Relaxed structures from a DFT study of the aqueous equilibrium [Ga(H2O)6]³⁺ + C3H5NO2S²⁻ ⇌ [Ga(C3H5NO2S)(H2O)3]⁺ + 3 H2O; ligand, in any protonation state: L-cysteinate

They can include metastable forms and fragments. Learned potentials proposed many of the starting structures.

A dissolved species (3 C, 1 Ga, 11 H, 1 N, 5 O and 1 S atoms, charge +1, singlet), relaxed in B3LYP-D4 in a continuum of water:
22
pbc="F F F"
Ga 0.501 -0.331 0.423
N -0.879 -0.255 -1.138
C -1.28 1.16 -0.995
C -2.044 1.317 0.332
S -1.123 0.615 1.776
C 0.011 2 -0.974
O 1.033 1.404 -0.447
O 0.018 3.158 -1.395
H -0.464 -0.434 -2.057
H -1.685 -0.881 -1.039
H -1.919 1.494 -1.825
H -2.24 2.382 0.515
H -3.008 0.797 0.243
O 0.135 -2.31 0.93
O 1.946 -1.252 -0.745
O 2.087 -0.185 1.729
H -0.528 -2.417 1.635
H 2.409 -0.633 -1.336
H 1.902 0.205 2.6
H 0.898 -2.858 1.184
H 1.632 -1.98 -1.309
H 2.6 -0.996 1.893

A dissolved species (3 C, 1 Ga, 13 H, 1 N, 6 O and 1 S atoms, charge +1, singlet), relaxed in B3LYP-D4 in a continuum of water:
25
pbc="F F F"
Ga 0.471 -0.028 -0.698
N -0.763 -0.634 0.859
C -0.89 0.43 1.886
C 0.483 1.075 2.115
S 1.205 1.739 0.557
C -1.966 1.477 1.515
O -2.505 1.424 0.365
O -2.248 2.309 2.402
H -1.688 -0.911 0.516
H -0.353 -1.469 1.292
H -1.217 -0.027 2.833
H 0.381 1.905 2.825
H 1.166 0.333 2.552
O -1.069 0.871 -1.675
O 1.594 0.387 -2.386
O -0.139 -1.753 -1.734
O 2.019 -1.308 -0.06
H -1.73 1.103 -0.93
H -1.535 0.284 -2.293
H 1.12 0.405 -3.236
H 2.376 -0.177 -2.52
H 0.407 -1.995 -2.502
H -0.241 -2.571 -1.216
H 2.287 -2.029 -0.657
H 2.835 -0.841 0.189

A dissolved species (3 C, 1 Ga, 11 H, 1 N, 5 O and 1 S atoms, charge +1, singlet), relaxed in B3LYP-D4 in a continuum of water:
22
pbc="F F F"
Ga -0.423 0.385 -1.438
N 0.493 -0.327 2.783
C 0.178 -1.211 1.62
C -1.261 -1.038 1.163
S -1.658 0.602 0.434
C 1.277 -1.008 0.551
O 0.904 -0.943 -0.677
O 2.447 -0.966 0.936
H -0.068 -0.578 3.608
H 1.488 -0.407 3.039
H 0.306 -2.243 1.981
H -1.494 -1.836 0.446
H -1.932 -1.168 2.024
O -1.423 2.045 -2.349
O -0.748 -0.529 -2.996
O 1.194 1.601 -1.55
H 0.305 0.665 2.567
H -1.335 2.071 -3.317
H -1.198 2.939 -2.04
H -0.338 -1.406 -2.968
H 2.046 1.131 -1.515
H 1.238 2.221 -2.3

A dissolved species (3 C, 1 Ga, 13 H, 1 N, 6 O and 1 S atoms, charge +1, singlet), relaxed in B3LYP-D4 in a continuum of water:
25
pbc="F F F"
Ga -0.959 -0.846 -0.425
N 0.92 -0.044 -0.067
C 1.042 0.404 1.345
C 1.535 1.844 1.491
S 0.405 3.127 0.807
C -0.274 0.159 2.115
O -1.22 -0.438 1.476
O -0.354 0.518 3.291
H 1.645 -0.737 -0.274
H 1.085 0.726 -0.723
H 1.786 -0.24 1.839
H 2.518 1.962 1.017
H 1.643 2.071 2.558
O -1.634 1.09 -0.907
O -0.1 -2.721 0.007
O -2.608 -1.651 -0.681
O -0.448 -1.023 -2.449
H 0.688 -2.98 -0.501
H -1.21 1.816 -0.398
H -0.688 -1.88 -2.841
H -2.948 -1.511 -1.576
H 1.013 3.29 -0.386
H 0.46 -0.837 -2.744
H -0.747 -3.435 -0.131
H -1.548 1.335 -1.844

A dissolved species (3 C, 1 Ga, 13 H, 1 N, 6 O and 1 S atoms, charge +1, singlet), relaxed in B3LYP-D4 in a continuum of water:
25
pbc="F F F"
Ga -0.9 -0.871 -0.482
N 0.956 -0.049 -0.063
C 1.03 0.409 1.347
C 1.497 1.857 1.497
S 0.382 3.121 0.754
C -0.303 0.146 2.082
O -1.22 -0.47 1.418
O -0.423 0.509 3.253
H 1.692 -0.737 -0.245
H 1.13 0.717 -0.721
H 1.769 -0.219 1.868
H 2.497 1.984 1.064
H 1.557 2.098 2.566
O -1.62 1.052 -0.948
O -0.05 -2.738 -0.072
O -2.501 -1.699 -0.916
O -0.237 -0.993 -2.47
H 0.677 -3.021 -0.653
H -1.205 1.784 -0.439
H -0.874 -1.469 -3.029
H -3.251 -1.111 -0.748
H 1.019 3.255 -0.428
H 0.628 -1.404 -2.644
H -0.709 -3.452 -0.106
H -1.541 1.302 -1.885

A dissolved species (3 C, 1 Ga, 13 H, 1 N, 6 O and 1 S atoms, charge +1, singlet), relaxed in B3LYP-D4 in a continuum of water:
25
pbc="F F F"
Ga -0.92 -0.775 -0.546
N 0.942 0.021 -0.101
C 1.03 0.41 1.328
C 1.487 1.853 1.544
S 0.369 3.143 0.854
C -0.292 0.098 2.063
O -1.211 -0.493 1.379
O -0.401 0.397 3.254
H 1.655 -0.679 -0.317
H 1.133 0.812 -0.724
H 1.781 -0.235 1.811
H 2.488 2.004 1.119
H 1.545 2.046 2.622
O -1.633 1.15 -0.933
O -0.042 -2.659 -0.199
O -2.582 -1.439 -1.036
O -0.21 -0.874 -2.518
H -0.255 -3.334 -0.867
H -1.209 1.866 -0.41
H -0.856 -1.295 -3.111
H -2.592 -2.406 -1.014
H 1.012 3.336 -0.317
H 0.634 -1.332 -2.676
H -0.293 -3.046 0.657
H -1.58 1.431 -1.863

A dissolved species with 12 outer waters (3 C, 1 Ga, 35 H, 1 N, 17 O and 1 S atoms, charge +1, singlet), relaxed in B3LYP-D4 in a continuum of water:
58
pbc="F F F"
Ga -0.186 0.2 0.765
N -1.322 0.256 -0.964
C -1.727 1.671 -0.98
C -2.697 1.919 0.191
S -2.031 1.3 1.798
C -0.45 2.506 -0.804
O 0.428 1.989 -0.022
O -0.311 3.604 -1.369
H -0.793 0.014 -1.817
H -2.143 -0.368 -0.929
H -2.217 1.951 -1.922
H -2.906 2.994 0.277
H -3.641 1.401 -0.032
O -0.627 -1.718 1.194
O 1.463 -0.543 -0.203
O 0.982 0.418 2.4
H -1.507 -1.871 1.623
H 1.799 0.004 -0.967
H 0.504 0.104 3.22
H 0.065 -2.301 1.606
H 1.379 -1.481 -0.528
H 1.833 -0.088 2.363
O -3.413 -1.898 -0.832
H -2.673 -2.477 -1.125
H -3.412 -1.948 0.144
O -1.308 -3.376 -1.891
H -1.495 -4.321 -1.997
H -0.412 -3.337 -1.484
O -3.164 -1.644 2.01
H -3.062 -0.662 2.087
H -3.576 -1.945 2.834
O -0.427 -0.434 4.49
H -1.028 -1.131 4.182
H 0.1 -0.854 5.189
O 2.378 0.805 -2.329
H 3.249 0.518 -2.645
H 2.42 1.798 -2.278
O 3.153 -1.115 1.955
H 4.087 -0.925 2.131
H 2.998 -0.924 1.008
O 1.247 -3.141 -0.821
H 1.371 -3.438 0.108
H 1.967 -3.544 -1.331
O 2.459 3.518 -2.06
H 1.507 3.704 -1.911
H 2.818 3.49 -1.146
O 2.862 3.065 0.7
H 1.978 2.667 0.525
H 3.437 2.31 0.895
O -2.39 4.694 -2.846
H -1.653 4.306 -2.32
H -2.293 5.651 -2.733
O 0.126 -0.33 -3.476
H 0.974 0.054 -3.158
H 0.268 -1.289 -3.47
O 1.422 -3.254 1.937
H 2.162 -2.633 2.123
H 1.431 -3.921 2.64

A dissolved species with 12 outer waters (3 C, 1 Ga, 37 H, 1 N, 18 O and 1 S atoms, charge +1, singlet), relaxed in B3LYP-D4 in a continuum of water:
61
pbc="F F F"
Ga 0.31 0.335 0.34
N 2.265 0.944 0.688
C 2.371 1.825 1.874
C 3.064 3.158 1.587
S 2.201 4.259 0.394
C 0.996 2.015 2.547
O 0.009 1.37 2.03
O 0.906 2.738 3.543
H 2.829 0.105 0.837
H 2.662 1.379 -0.163
H 2.984 1.312 2.632
H 4.082 2.984 1.216
H 3.138 3.727 2.521
O -0.05 2.081 -0.7
O 0.614 -1.356 1.426
O -1.524 -0.042 0.042
O 1.012 -0.665 -1.285
H 1.537 -1.74 1.398
H 0.542 2.844 -0.547
H 0.418 -1.403 -1.585
H -1.841 -0.809 0.545
H 2.805 3.796 -0.721
H 1.247 -0.14 -2.098
H 0.026 -2.113 1.145
H -0.322 2.058 -1.658
O 1.597 0.795 -3.452
H 0.708 1.21 -3.574
H 1.801 0.325 -4.275
O -0.968 -3.361 0.623
H -1.776 -2.978 1.045
H -1.017 -3.148 -0.336
O -3.547 1.452 0.891
H -3.618 2.329 0.488
H -2.725 1.027 0.51
O -2.975 -2.02 1.903
H -3.765 -1.685 1.419
H -2.693 -1.261 2.463
O -5.109 -0.788 0.579
H -4.662 0.092 0.603
H -5.171 -1.012 -0.362
O -0.762 -2.56 -2.03
H -0.584 -3.162 -2.768
H -1.445 -1.92 -2.344
O -2.33 -0.369 -2.419
H -2.082 -0.219 -1.45
H -3.298 -0.379 -2.454
O 2.944 -2.636 1.348
H 2.471 -3.505 1.288
H 3.402 -2.537 0.5
O 1.299 -4.822 1.339
H 0.448 -4.397 1.089
H 1.435 -5.524 0.685
O -0.899 1.773 -3.216
H -1.39 2.471 -3.675
H -1.535 1.025 -3.055
O -2.333 0.389 3.258
H -1.448 0.694 2.964
H -2.928 0.873 2.65
O 3.471 1.989 -1.802
H 4.335 1.587 -1.974
H 2.865 1.593 -2.468
